Relaxed structures from a DFT study of atomic O adsorbed on Ru(0001) precovered with 2.5 acac per nm²

They can include metastable forms and reference structures, such as a clean host or a free molecule. Learned potentials proposed many of the starting structures, and made any amorphous part.

A slab (C20H28O9Ru100), relaxed in rev-vdW-DF2 with the first 50 atoms held:
157
Lattice="13.5531 0 0 -6.7765 11.7373 0 0 0 25" pbc="T T F"
Ru 0 1.565 6
Ru 2.711 1.565 6
Ru 5.421 1.565 6
Ru 8.132 1.565 6
Ru 10.842 1.565 6
Ru -1.355 3.912 6
Ru 1.355 3.912 6
Ru 4.066 3.912 6
Ru 6.777 3.912 6
Ru 9.487 3.912 6
Ru -2.711 6.26 6
Ru 0 6.26 6
Ru 2.711 6.26 6
Ru 5.421 6.26 6
Ru 8.132 6.26 6
Ru -4.066 8.607 6
Ru -1.355 8.607 6
Ru 1.355 8.607 6
Ru 4.066 8.607 6
Ru 6.776 8.607 6
Ru -5.421 10.955 6
Ru -2.711 10.955 6
Ru 0 10.955 6
Ru 2.711 10.955 6
Ru 5.421 10.955 6
Ru 1.355 0.782 8.138
Ru 4.066 0.782 8.138
Ru 6.777 0.782 8.138
Ru 9.487 0.782 8.138
Ru 12.198 0.782 8.138
Ru 0 3.13 8.138
Ru 2.711 3.13 8.138
Ru 5.421 3.13 8.138
Ru 8.132 3.13 8.138
Ru 10.843 3.13 8.138
Ru -1.355 5.477 8.138
Ru 1.355 5.477 8.138
Ru 4.066 5.477 8.138
Ru 6.777 5.477 8.138
Ru 9.487 5.477 8.138
Ru -2.711 7.825 8.138
Ru 0 7.825 8.138
Ru 2.711 7.825 8.138
Ru 5.421 7.825 8.138
Ru 8.132 7.825 8.138
Ru -4.066 10.172 8.138
Ru -1.355 10.172 8.138
Ru 1.355 10.172 8.138
Ru 4.066 10.172 8.138
Ru 6.777 10.172 8.138
Ru 4.057 8.617 10.23
Ru -0.011 1.57 10.271
Ru 2.714 1.569 10.276
Ru 5.411 1.562 10.259
Ru 8.141 1.565 10.272
Ru 10.85 1.557 10.252
Ru -1.356 3.906 10.26
Ru 1.364 3.913 10.283
Ru 4.059 3.901 10.25
Ru 6.785 3.922 10.259
Ru 9.499 3.919 10.274
Ru -2.726 6.251 10.277
Ru -0.001 6.252 10.273
Ru 2.688 6.268 10.263
Ru 5.429 6.26 10.256
Ru 8.133 6.26 10.316
Ru -4.076 8.61 10.286
Ru -1.352 8.605 10.283
Ru 1.354 8.609 10.285
Ru 6.784 8.608 10.285
Ru -2.711 10.947 10.289
Ru -5.421 10.965 10.272
Ru -0.01 10.952 10.277
Ru 2.71 10.951 10.301
Ru 5.415 10.957 10.302
Ru 1.328 0.814 12.312
Ru 6.812 0.828 12.327
Ru 9.509 0.777 12.311
Ru 0.029 3.146 12.313
Ru 5.455 3.145 12.332
Ru 8.11 3.122 12.293
Ru -1.323 5.441 12.3
Ru 1.359 5.477 12.313
Ru 4.093 5.468 12.302
Ru 0.015 7.775 12.339
Ru 5.431 7.823 12.325
Ru -4.079 10.189 12.343
Ru -1.338 10.165 12.34
Ru 4.063 0.803 12.352
Ru 12.192 0.806 12.39
Ru 2.713 3.138 12.435
Ru 10.821 3.135 12.442
Ru 9.492 5.425 12.385
Ru 6.681 5.496 12.367
Ru -2.708 7.793 12.35
Ru 2.697 7.807 12.366
Ru 8.097 7.823 12.397
Ru 1.345 10.184 12.437
Ru 4.049 10.243 12.384
Ru 6.798 10.206 12.362
O 4.099 8.622 13.582
O 5.145 5.21 14.092
H -2.102 7.947 14.141
C 5.019 3.818 14.345
H 6.533 1.024 14.374
O 3.994 1.063 14.372
C 10.653 4.009 14.427
O 9.665 4.936 14.396
C -4.234 8.698 14.442
O -4.125 10.003 14.381
O -1.048 10.159 14.358
O 12.041 0.993 14.529
C 10.234 2.574 14.453
C 3.578 3.431 14.494
O 0.163 7.629 14.459
O 6.614 9.972 14.476
C 0.196 10.598 14.463
C 3.152 2.072 14.579
C 8.026 8.036 14.594
C 1.331 9.714 14.635
H 1.37 0.833 14.785
H 9.179 2.505 14.763
H -1.245 5.382 14.821
C -3.011 7.929 14.852
C 1.17 8.299 14.879
C 7.087 0.264 14.995
H 2.933 4.175 14.984
C 6.88 8.842 14.977
H 8.124 0.588 15.138
C 11.09 1.574 15.11
H -3.229 6.896 15.137
H 8.074 7.046 15.059
H 2.226 10.16 15.075
H -0.896 3.679 15.225
C -1.684 4.447 15.219
C 1.876 1.684 15.287
H 6.979 3.624 15.266
H 1.173 2.524 15.369
C 5.919 3.441 15.506
H 2.149 6.542 15.627
H -2.516 8.5 15.658
H 5.773 2.394 15.79
H 5.607 7.336 15.789
C 2.099 7.617 15.845
H 3.104 8.052 15.804
H 6.533 0.305 15.951
C 6.007 8.322 16.084
H 2.139 1.318 16.296
H -1.993 4.661 16.262
H 5.181 9.018 16.269
H 5.653 4.074 16.375
C 10.842 1.242 16.555
H 9.799 0.913 16.695
H 11.527 0.454 16.89
H 1.697 7.749 16.866
H 6.6 8.176 17.001
H 10.97 2.143 17.177

A slab (C20H28O9Ru100), relaxed in rev-vdW-DF2 with the first 50 atoms held:
157
Lattice="13.5531 0 0 -6.7765 11.7373 0 0 0 25" pbc="T T F"
Ru 0 1.565 6
Ru 2.711 1.565 6
Ru 5.421 1.565 6
Ru 8.132 1.565 6
Ru 10.842 1.565 6
Ru -1.355 3.912 6
Ru 1.355 3.912 6
Ru 4.066 3.912 6
Ru 6.777 3.912 6
Ru 9.487 3.912 6
Ru -2.711 6.26 6
Ru 0 6.26 6
Ru 2.711 6.26 6
Ru 5.421 6.26 6
Ru 8.132 6.26 6
Ru -4.066 8.607 6
Ru -1.355 8.607 6
Ru 1.355 8.607 6
Ru 4.066 8.607 6
Ru 6.776 8.607 6
Ru -5.421 10.955 6
Ru -2.711 10.955 6
Ru 0 10.955 6
Ru 2.711 10.955 6
Ru 5.421 10.955 6
Ru 1.355 0.782 8.138
Ru 4.066 0.782 8.138
Ru 6.777 0.782 8.138
Ru 9.487 0.782 8.138
Ru 12.198 0.782 8.138
Ru 0 3.13 8.138
Ru 2.711 3.13 8.138
Ru 5.421 3.13 8.138
Ru 8.132 3.13 8.138
Ru 10.843 3.13 8.138
Ru -1.355 5.477 8.138
Ru 1.355 5.477 8.138
Ru 4.066 5.477 8.138
Ru 6.777 5.477 8.138
Ru 9.487 5.477 8.138
Ru -2.711 7.825 8.138
Ru 0 7.825 8.138
Ru 2.711 7.825 8.138
Ru 5.421 7.825 8.138
Ru 8.132 7.825 8.138
Ru -4.066 10.172 8.138
Ru -1.355 10.172 8.138
Ru 1.355 10.172 8.138
Ru 4.066 10.172 8.138
Ru 6.777 10.172 8.138
Ru 0.001 1.558 10.278
Ru 2.704 1.567 10.279
Ru 5.428 1.556 10.287
Ru 8.131 1.552 10.28
Ru 10.841 1.565 10.284
Ru -1.361 3.921 10.277
Ru 1.354 3.92 10.266
Ru 4.069 3.907 10.268
Ru 6.771 3.905 10.261
Ru 9.495 3.909 10.258
Ru -2.7 6.258 10.272
Ru 0 6.254 10.267
Ru 2.72 6.257 10.293
Ru 5.42 6.266 10.259
Ru 8.142 6.267 10.269
Ru -4.084 8.613 10.291
Ru -1.367 8.613 10.257
Ru 1.35 8.598 10.28
Ru 4.043 8.611 10.26
Ru 6.774 8.612 10.261
Ru -2.709 10.947 10.272
Ru -5.42 10.951 10.284
Ru 0.007 10.957 10.267
Ru 2.702 10.961 10.271
Ru 5.411 10.964 10.272
Ru 6.796 0.747 12.345
Ru 1.367 0.799 12.345
Ru 4.09 0.773 12.339
Ru 12.188 0.792 12.312
Ru -0.004 3.113 12.348
Ru 5.423 3.14 12.345
Ru 2.699 3.155 12.306
Ru 8.169 3.17 12.325
Ru 10.828 3.161 12.305
Ru 1.35 5.482 12.348
Ru 6.768 5.46 12.321
Ru -0.053 7.843 12.313
Ru 2.724 7.823 12.311
Ru 5.455 7.856 12.316
Ru -1.362 10.122 12.298
Ru 1.342 10.129 12.346
Ru 4.081 10.161 12.3
Ru 9.53 0.771 12.444
Ru 4.091 5.471 12.401
Ru 9.498 5.512 12.371
Ru -2.785 7.816 12.359
Ru -4.07 10.185 12.414
Ru 6.762 10.209 12.356
Ru -1.356 5.472 12.466
Ru 8.119 7.762 12.5
O -3.989 7.021 13.783
O 6.461 7.44 14.088
H 4.503 1.231 14.189
H 7.814 3.299 14.343
O 0.966 5.709 14.339
O 7.127 0.664 14.37
O 1.666 0.752 14.381
C 8.359 1.159 14.441
O 5.316 3.349 14.39
C -0.324 6.072 14.397
C 6.3 6.062 14.35
O 1.771 9.896 14.427
C -4.107 11.629 14.413
O -0.193 3.016 14.457
C 4.852 5.703 14.481
H 0.006 8.255 14.483
O 6.819 10.145 14.478
C 9.536 0.329 14.643
C 4.454 4.339 14.596
C -1.387 5.077 14.628
C -4.344 10.196 14.591
C 4.008 0.43 14.845
H 2.64 3.131 14.779
C 2.671 10.652 14.918
C 8.428 2.574 14.953
H 4.204 6.443 14.974
C -0.525 7.437 15.03
H -2.022 11.39 15.046
H 10.383 0.829 15.12
H 9.449 2.955 15.06
C -0.987 3.763 15.087
H -2.272 5.491 15.124
H -1.584 7.703 15.135
H -3.525 9.661 15.082
C -5.668 9.817 15.064
C 3.191 3.938 15.309
H 8.228 5.804 15.329
H 2.504 4.777 15.459
C 7.158 5.645 15.529
H 4.678 10.145 15.478
H 3.853 1.053 15.745
H 6.971 4.595 15.776
H 7.901 2.609 15.926
C 3.654 10.045 15.88
H -0.031 7.421 16.021
H 3.431 8.98 16.021
H 3.484 3.508 16.285
H 8.446 8.208 16.337
C -1.454 3.287 16.436
H 6.868 6.252 16.407
C 7.796 9.095 16.375
H 12.212 2.198 16.518
H 11.059 3.588 16.628
H 6.764 8.789 16.578
H 3.627 10.57 16.849
H -0.832 3.762 17.215
H -5.383 9.744 17.184

A slab (C20H28O9Ru100), relaxed in rev-vdW-DF2 with the first 50 atoms held:
157
Lattice="13.5531 0 0 -6.7765 11.7373 0 0 0 25" pbc="T T F"
Ru 0 1.565 6
Ru 2.711 1.565 6
Ru 5.421 1.565 6
Ru 8.132 1.565 6
Ru 10.842 1.565 6
Ru -1.355 3.912 6
Ru 1.355 3.912 6
Ru 4.066 3.912 6
Ru 6.777 3.912 6
Ru 9.487 3.912 6
Ru -2.711 6.26 6
Ru 0 6.26 6
Ru 2.711 6.26 6
Ru 5.421 6.26 6
Ru 8.132 6.26 6
Ru -4.066 8.607 6
Ru -1.355 8.607 6
Ru 1.355 8.607 6
Ru 4.066 8.607 6
Ru 6.776 8.607 6
Ru -5.421 10.955 6
Ru -2.711 10.955 6
Ru 0 10.955 6
Ru 2.711 10.955 6
Ru 5.421 10.955 6
Ru 1.355 0.782 8.138
Ru 4.066 0.782 8.138
Ru 6.777 0.782 8.138
Ru 9.487 0.782 8.138
Ru 12.198 0.782 8.138
Ru 0 3.13 8.138
Ru 2.711 3.13 8.138
Ru 5.421 3.13 8.138
Ru 8.132 3.13 8.138
Ru 10.843 3.13 8.138
Ru -1.355 5.477 8.138
Ru 1.355 5.477 8.138
Ru 4.066 5.477 8.138
Ru 6.777 5.477 8.138
Ru 9.487 5.477 8.138
Ru -2.711 7.825 8.138
Ru 0 7.825 8.138
Ru 2.711 7.825 8.138
Ru 5.421 7.825 8.138
Ru 8.132 7.825 8.138
Ru -4.066 10.172 8.138
Ru -1.355 10.172 8.138
Ru 1.355 10.172 8.138
Ru 4.066 10.172 8.138
Ru 6.777 10.172 8.138
Ru 10.837 1.568 10.244
Ru 0.009 10.942 10.243
Ru 0.001 1.562 10.281
Ru 2.705 1.568 10.261
Ru 5.431 1.575 10.264
Ru 8.137 1.559 10.256
Ru -1.356 3.91 10.309
Ru 1.35 3.91 10.277
Ru 4.075 3.913 10.291
Ru 6.751 3.918 10.266
Ru 9.5 3.915 10.281
Ru -2.713 6.265 10.276
Ru -0.01 6.257 10.285
Ru 2.708 6.268 10.284
Ru 5.415 6.268 10.275
Ru 8.125 6.268 10.271
Ru -4.066 8.61 10.293
Ru -1.367 8.607 10.282
Ru 1.362 8.613 10.287
Ru 4.066 8.593 10.28
Ru 6.773 8.608 10.291
Ru -5.419 10.95 10.256
Ru -2.716 10.951 10.264
Ru 2.693 10.963 10.287
Ru 5.438 10.959 10.27
Ru 4.056 0.785 12.283
Ru 12.193 0.763 12.339
Ru 2.725 3.102 12.299
Ru 8.114 3.176 12.294
Ru 9.455 5.43 12.321
Ru 4.078 5.467 12.349
Ru 6.828 5.481 12.312
Ru -0.007 7.837 12.333
Ru 2.724 7.832 12.337
Ru 8.124 7.818 12.322
Ru -1.355 10.191 12.309
Ru 4.091 10.177 12.333
Ru 6.784 10.188 12.305
Ru 1.317 0.783 12.445
Ru 6.778 0.808 12.381
Ru 9.457 0.779 12.354
Ru 0.039 3.098 12.378
Ru 5.438 3.093 12.391
Ru 10.815 3.161 12.387
Ru -1.401 5.451 12.403
Ru 1.364 5.455 12.36
Ru -2.731 7.831 12.369
Ru 5.461 7.827 12.448
Ru -4.081 10.199 12.388
Ru 1.339 10.219 12.372
O 10.826 1.556 13.608
H 2.041 5.53 14.119
C 5.892 0.132 14.254
H 3.756 10.584 14.267
C 6.557 1.501 14.403
C 1.241 1.736 14.432
O 5.736 2.565 14.386
O 0.274 2.678 14.394
O 0 7.652 14.367
O 2.985 7.898 14.365
H 4.819 0.217 14.518
C 0.809 0.31 14.495
O 4.306 5.404 14.464
C -0.072 6.348 14.455
O -2.788 7.596 14.467
C 4.206 8.389 14.451
O 0.922 10.307 14.474
O -4.206 10.409 14.527
C -1.339 5.661 14.608
H 2.96 3.075 14.726
C -2.594 6.348 14.745
C 5.366 7.542 14.673
H 13.311 0.257 14.818
C -0.237 10.691 14.838
C 1.164 5.609 14.87
H 8.884 5.795 14.946
C 4.274 9.82 14.934
H -1.29 4.653 15.028
C 5.218 6.137 14.966
H 8.299 2.559 15.094
H 6.221 8.028 15.149
H 5.292 10.16 15.148
C -5.12 11.031 15.131
H 3.247 1.398 15.242
C 2.481 2.183 15.179
H 0.95 4.599 15.231
H 8.406 0.796 15.327
C 7.724 1.655 15.354
C 9.842 5.644 15.474
H 10.027 4.57 15.601
H 1.703 6.235 15.6
H 6.402 4.499 15.665
H -1.808 9.507 15.666
H 3.638 9.893 15.836
C 6.092 5.497 16.008
C -0.892 10.018 16.009
H 2.185 2.478 16.206
H 6.957 6.119 16.266
H 7.334 1.784 16.382
H -0.215 9.269 16.434
H 9.751 6.122 16.466
C -5.345 10.704 16.581
H 7.154 10.429 16.748
H -1.183 10.765 16.766
H 5.48 5.353 16.917
H -4.693 9.88 16.896
H -5.154 11.594 17.204

A slab (C20H28O9Ru100), relaxed in rev-vdW-DF2 with the first 50 atoms held:
157
Lattice="13.5531 0 0 -6.7765 11.7373 0 0 0 25" pbc="T T F"
Ru 0 1.565 6
Ru 2.711 1.565 6
Ru 5.421 1.565 6
Ru 8.132 1.565 6
Ru 10.842 1.565 6
Ru -1.355 3.912 6
Ru 1.355 3.912 6
Ru 4.066 3.912 6
Ru 6.777 3.912 6
Ru 9.487 3.912 6
Ru -2.711 6.26 6
Ru 0 6.26 6
Ru 2.711 6.26 6
Ru 5.421 6.26 6
Ru 8.132 6.26 6
Ru -4.066 8.607 6
Ru -1.355 8.607 6
Ru 1.355 8.607 6
Ru 4.066 8.607 6
Ru 6.776 8.607 6
Ru -5.421 10.955 6
Ru -2.711 10.955 6
Ru 0 10.955 6
Ru 2.711 10.955 6
Ru 5.421 10.955 6
Ru 1.355 0.782 8.138
Ru 4.066 0.782 8.138
Ru 6.777 0.782 8.138
Ru 9.487 0.782 8.138
Ru 12.198 0.782 8.138
Ru 0 3.13 8.138
Ru 2.711 3.13 8.138
Ru 5.421 3.13 8.138
Ru 8.132 3.13 8.138
Ru 10.843 3.13 8.138
Ru -1.355 5.477 8.138
Ru 1.355 5.477 8.138
Ru 4.066 5.477 8.138
Ru 6.777 5.477 8.138
Ru 9.487 5.477 8.138
Ru -2.711 7.825 8.138
Ru 0 7.825 8.138
Ru 2.711 7.825 8.138
Ru 5.421 7.825 8.138
Ru 8.132 7.825 8.138
Ru -4.066 10.172 8.138
Ru -1.355 10.172 8.138
Ru 1.355 10.172 8.138
Ru 4.066 10.172 8.138
Ru 6.777 10.172 8.138
Ru 4.058 8.618 10.229
Ru -0.011 1.57 10.271
Ru 2.713 1.569 10.276
Ru 5.411 1.562 10.26
Ru 8.142 1.565 10.272
Ru 10.849 1.556 10.252
Ru -1.356 3.907 10.26
Ru 1.364 3.913 10.282
Ru 4.06 3.901 10.251
Ru 6.784 3.921 10.259
Ru 9.5 3.919 10.274
Ru -2.726 6.251 10.278
Ru -0.002 6.253 10.275
Ru 2.687 6.265 10.26
Ru 5.429 6.26 10.257
Ru 8.133 6.26 10.317
Ru -4.076 8.61 10.287
Ru -1.35 8.605 10.282
Ru 1.35 8.611 10.284
Ru 6.784 8.608 10.285
Ru -2.711 10.947 10.289
Ru -5.42 10.965 10.272
Ru -0.009 10.951 10.277
Ru 2.709 10.951 10.305
Ru 5.414 10.957 10.302
Ru 1.328 0.814 12.312
Ru 6.811 0.827 12.329
Ru 9.509 0.779 12.312
Ru 0.029 3.147 12.313
Ru 5.455 3.146 12.332
Ru 8.11 3.124 12.293
Ru -1.323 5.443 12.301
Ru 1.361 5.48 12.314
Ru 4.094 5.468 12.302
Ru 0.02 7.779 12.346
Ru 2.698 7.807 12.345
Ru 5.431 7.821 12.326
Ru -4.079 10.188 12.345
Ru -1.339 10.161 12.338
Ru 4.06 0.804 12.352
Ru 12.192 0.806 12.39
Ru 2.711 3.138 12.435
Ru 10.823 3.136 12.442
Ru 9.493 5.425 12.386
Ru 6.681 5.495 12.367
Ru -2.705 7.792 12.352
Ru 8.097 7.822 12.397
Ru 1.348 10.182 12.447
Ru 4.048 10.241 12.385
Ru 6.798 10.206 12.362
O 4.084 8.614 13.579
O 5.147 5.213 14.092
H -2.104 7.939 14.145
H 6.497 1.044 14.342
C 5.018 3.822 14.345
O 3.986 1.069 14.372
C 10.227 2.568 14.448
C 10.654 4.004 14.426
O 9.669 4.934 14.397
C -4.234 8.698 14.448
O -4.126 10.002 14.383
O -1.047 10.153 14.356
C 0.192 10.617 14.44
O 12.037 0.991 14.529
C 3.575 3.438 14.494
O 0.24 7.627 14.477
O 6.612 9.966 14.475
C 3.145 2.081 14.578
C 8.029 8.033 14.597
C 1.338 9.745 14.645
H 1.364 0.843 14.789
H 9.173 2.507 14.761
H -1.244 5.369 14.835
C -3.01 7.929 14.86
C 7.061 0.288 14.963
H 2.931 4.186 14.98
C 1.143 8.357 14.994
C 6.867 8.824 14.958
H 8.091 0.626 15.116
C 11.079 1.564 15.105
H -3.229 6.896 15.147
H 8.076 7.04 15.057
H 2.211 10.214 15.108
H -0.901 3.663 15.232
C -1.687 4.433 15.228
C 1.87 1.696 15.288
H 6.976 3.622 15.269
H 1.167 2.536 15.367
C 5.915 3.446 15.509
H 2.98 7.478 15.581
H -2.515 8.502 15.663
H 5.764 2.401 15.8
H 5.647 7.26 15.753
H 6.496 0.326 15.914
C 2.013 7.736 16.049
C 5.964 8.28 16.03
H 5.084 8.924 16.144
H 2.133 1.334 16.299
H -2.001 4.641 16.27
H 5.651 4.085 16.375
H 1.548 6.814 16.42
C 10.815 1.214 16.542
H 9.784 0.841 16.657
H 11.523 0.449 16.884
H 2.218 8.43 16.877
H 6.514 8.209 16.983
H 10.893 2.113 17.175
